Relaxed crystal structures

Ag2SnF8 (C2/m), relaxed in r2SCAN:
{"group": "C2/m", "cell": {"a": 9.144, "b": 7.233, "c": 4.759, "beta": 101.72}, "sites": [["Ag", "4i", 0.359, 0, 0.7135], ["Sn", "2a", 0, 0, 0], ["F", "4i", 0.1289, 0, 0.7099], ["F", "4i", 0.4163, 0, 0.2379], ["F", "8j", 0.1312, 0.1904, 0.2151]]}

LiAlSnF8 (P-1), relaxed in r2SCAN:
{"group": "P-1", "cell": {"a": 6.735, "b": 4.88, "c": 5.442, "alpha": 89, "beta": 109.51, "gamma": 71.12}, "sites": [["Al", "1a", 0, 0, 0], ["Li", "1d", 0.5, 0, 0], ["Sn", "1g", 0, 0.5, 0.5], ["F", "2i", 0.8989, 0.2762, 0.2043], ["F", "2i", 0.2524, 0.0571, 0.095], ["F", "2i", 0.1154, 0.7074, 0.2872], ["F", "2i", 0.7079, 0.7975, 0.358]]}

LiAlF4 (P21/c), relaxed in r2SCAN:
{"group": "P2_1/c", "cell": {"a": 5.842, "b": 4.487, "c": 5.253, "beta": 122.58}, "sites": [["Al", "2a", 0, 0, 0], ["Li", "2b", 0.5, 0, 0], ["F", "4e", 0.8727, 0.2233, 0.1932], ["F", "4e", 0.3177, 0.1761, 0.1911]]}

SrLa2SnF4 (R-3m), relaxed in r2SCAN:
{"group": "R-3m", "cell": {"a": 4.287, "c": 32.145}, "sites": [["Sn", "3a", 0, 0, 0], ["Sr", "3b", 0, 0, 0.5], ["La", "6c", 0, 0, 0.2726], ["F", "6c", 0, 0, 0.4246], ["F", "6c", 0, 0, 0.192]]}

La2SnF8 (R-3m), relaxed in r2SCAN:
{"group": "R-3m", "cell": {"a": 4.147, "c": 32.238}, "sites": [["Sn", "3a", 0, 0, 0], ["La", "6c", 0, 0, 0.2239], ["F", "6c", 0, 0, 0.0734], ["F", "6c", 0, 0, 0.1496], ["F", "6c", 0, 0, 0.3034], ["F", "6c", 0, 0, 0.443]]}

Al2SnF8 (P2/c), relaxed in r2SCAN:
{"group": "P2/c", "cell": {"a": 5.08, "b": 4.783, "c": 12.129, "beta": 100.19}, "sites": [["Al", "2a", 0, 0, 0], ["Al", "2b", 0.5, 0.5, 0], ["Sn", "2f", 0.5, 0.0406, 0.25], ["F", "4g", 0.2754, 0.206, 0.9612], ["F", "4g", 0.771, 0.2936, 0.9652], ["F", "4g", 0.0868, 0.1202, 0.1395], ["F", "4g", 0.5752, 0.3786, 0.143]]}

Cr2SnF8 (P2/c), relaxed in r2SCAN:
{"group": "P2/c", "cell": {"a": 5.28, "b": 4.887, "c": 12.307, "beta": 100.8}, "sites": [["Cr", "2a", 0, 0, 0], ["Cr", "2b", 0.5, 0.5, 0], ["Sn", "2f", 0.5, 0.0342, 0.25], ["F", "4g", 0.285, 0.1868, 0.9534], ["F", "4g", 0.7821, 0.3113, 0.9571], ["F", "4g", 0.1093, 0.1388, 0.1437], ["F", "4g", 0.5912, 0.3587, 0.1465]]}

Cr2SnF8 (P-1), relaxed in r2SCAN:
{"group": "P-1", "cell": {"a": 5.26, "b": 4.954, "c": 12.496, "alpha": 88.56, "beta": 101.78, "gamma": 90.29}, "sites": [["Cr", "2i", 0.8522, 0.7415, 0.1472], ["Cr", "2i", 0.3522, 0.2382, 0.1463], ["Sn", "2i", 0.3638, 0.776, 0.3956], ["F", "2i", 0.7445, 0.6219, -0.0003], ["F", "2i", 0.1387, 0.9296, 0.1073], ["F", "2i", 0.5678, 0.5481, 0.1879], ["F", "2i", 0.6387, 0.0539, 0.11], ["F", "2i", 0.0683, 0.4281, 0.1839], ["F", "2i", 0.962, 0.8538, 0.2916], ["F", "2i", 0.4454, 0.1025, 0.2933], ["F", "2i", 0.265, 0.0718, 0.4926]]}

Cr2SnF7 (P2), relaxed in r2SCAN:
{"group": "P2", "cell": {"a": 5.462, "b": 4.817, "c": 10.279, "beta": 94.53}, "sites": [["Cr", "2e", 0.0069, 0, 0.3249], ["Cr", "2e", 0.4926, 0.495, 0.6718], ["Sn", "1a", 0, 0.4535, 0], ["Sn", "1c", 0.5, 0.7046, 0], ["F", "1b", 0, 0.8594, 0.5], ["F", "1d", 0.5, 0.6434, 0.5], ["F", "2e", 0.0122, 0.127, 0.1463], ["F", "2e", 0.1845, 0.312, 0.6276], ["F", "2e", 0.2002, 0.6848, 0.2724], ["F", "2e", 0.299, 0.8072, 0.7271], ["F", "2e", 0.3138, 0.1832, 0.3729], ["F", "2e", 0.4886, 0.3706, 0.8467]]}

SnMo2F8 (P-1), relaxed in r2SCAN:
{"group": "P-1", "cell": {"a": 5.643, "b": 5.216, "c": 12.852, "alpha": 89.03, "beta": 101.82, "gamma": 90.76}, "sites": [["Mo", "2i", 0.8678, 0.7404, 0.151], ["Mo", "2i", 0.3675, 0.2376, 0.1511], ["Sn", "2i", 0.3696, 0.7827, 0.4002], ["F", "2i", 0.7373, 0.6099, -0.001], ["F", "2i", 0.1546, 0.9221, 0.1044], ["F", "2i", 0.5816, 0.5555, 0.1989], ["F", "2i", 0.6561, 0.0579, 0.1114], ["F", "2i", 0.0807, 0.4224, 0.191], ["F", "2i", 1.0045, 0.8708, 0.2992], ["F", "2i", 0.4667, 0.0812, 0.3016], ["F", "2i", 0.2815, 0.0696, 0.4927]]}

Cr2SnF8 (P-1), relaxed in r2SCAN:
{"group": "P-1", "cell": {"a": 5.296, "b": 4.898, "c": 12.04, "alpha": 89.22, "beta": 96.42, "gamma": 90.15}, "sites": [["Cr", "2i", 0.8189, 0.7432, 0.1492], ["Cr", "2i", 0.3201, 0.2421, 0.1504], ["Sn", "2i", 0.2171, 0.8301, 0.4217], ["F", "2i", 0.7459, 0.618, 0.0001], ["F", "2i", 0.1122, 0.932, 0.1094], ["F", "2i", 0.5278, 0.5539, 0.1921], ["F", "2i", 0.6144, 0.0572, 0.112], ["F", "2i", 0.0283, 0.4326, 0.1899], ["F", "2i", 0.8967, 0.8598, 0.3], ["F", "2i", 0.3775, 1.1101, 0.298], ["F", "2i", 0.1042, 0.2186, 0.4722]]}
